Relaxed point defects in Zr6ON2 (Pnnm)

Each is one defect in a periodic cell, named by the atoms that it adds and removes. Nearby atoms may have rearranged, and its site needn't be the most stable one. Unless it was free, the lattice is the bulk crystal's, which may come from another functional.

One N vacancy (N15O8Zr48), relaxed in r2SCAN:
71
Lattice="0 11.3231 0 0 -5.6616 -9.8514 -10.3955 5.6616 0" pbc="T T T"
Zr -6.461 -1.89 -9.849
O -5.198 0 -9.846
Zr -3.935 1.89 -9.849
Zr -6.43 3.762 -9.847
Zr -1.254 3.758 -9.845
O -5.198 5.662 -9.826
Zr -9.141 7.565 -9.845
Zr -3.965 7.561 -9.847
Zr -3.89 -0.94 -8.175
Zr -6.506 0.94 -8.175
Zr -1.303 0.919 -8.2
N -5.196 2.833 -8.239
N 0 2.831 -8.24
Zr -3.882 4.72 -8.175
Zr -9.054 4.786 -8.203
Zr -1.342 6.537 -8.203
Zr -6.513 6.604 -8.175
N -5.2 8.49 -8.239
Zr -9.092 10.404 -8.2
Zr -3.907 1.894 -6.598
Zr -6.489 3.761 -6.591
Zr -1.284 3.776 -6.603
Zr -9.111 7.547 -6.603
Zr -3.906 7.562 -6.591
Zr -6.489 9.429 -6.598
Zr -1.279 -1.845 -6.54
N -2.596 0.008 -6.55
Zr -9.116 1.845 -6.54
N -7.798 5.65 -6.529
N -2.598 5.673 -6.529
N -7.799 11.315 -6.55
Zr -6.548 0.934 -4.922
Zr -1.347 0.937 -4.914
O -7.795 2.839 -4.934
O -2.599 2.835 -4.93
Zr -9.051 4.725 -4.926
Zr -3.858 4.726 -4.925
Zr -6.538 6.597 -4.925
Zr -1.344 6.598 -4.926
O -7.797 8.488 -4.93
O -2.601 8.484 -4.934
Zr -9.048 10.387 -4.914
Zr -3.848 10.389 -4.922
N -2.605 0.014 -3.29
Zr -1.288 3.777 -3.26
N -7.797 5.653 -3.32
N -2.599 5.67 -3.32
Zr -9.108 7.546 -3.26
Zr -1.292 9.432 -3.256
N -7.79 11.309 -3.29
Zr -9.104 13.215 -3.256
Zr -3.9 1.904 -3.242
Zr -6.488 3.762 -3.248
Zr -3.908 7.561 -3.248
Zr -6.496 9.419 -3.242
Zr -1.274 0.949 -1.66
Zr -9.084 4.716 -1.687
Zr -3.878 4.725 -1.669
Zr -6.517 6.598 -1.669
Zr -1.311 6.608 -1.687
Zr -9.121 10.374 -1.66
Zr -3.888 10.392 -1.675
Zr -6.507 12.254 -1.675
N -5.204 2.837 -1.604
N 0 2.831 -1.627
N -5.191 8.486 -1.604
N 0 8.492 -1.625
Zr -1.3 3.797 -0.063
Zr -9.096 7.526 -0.063
O -0.009 5.672 -0.008
O -10.387 16.974 -0.008
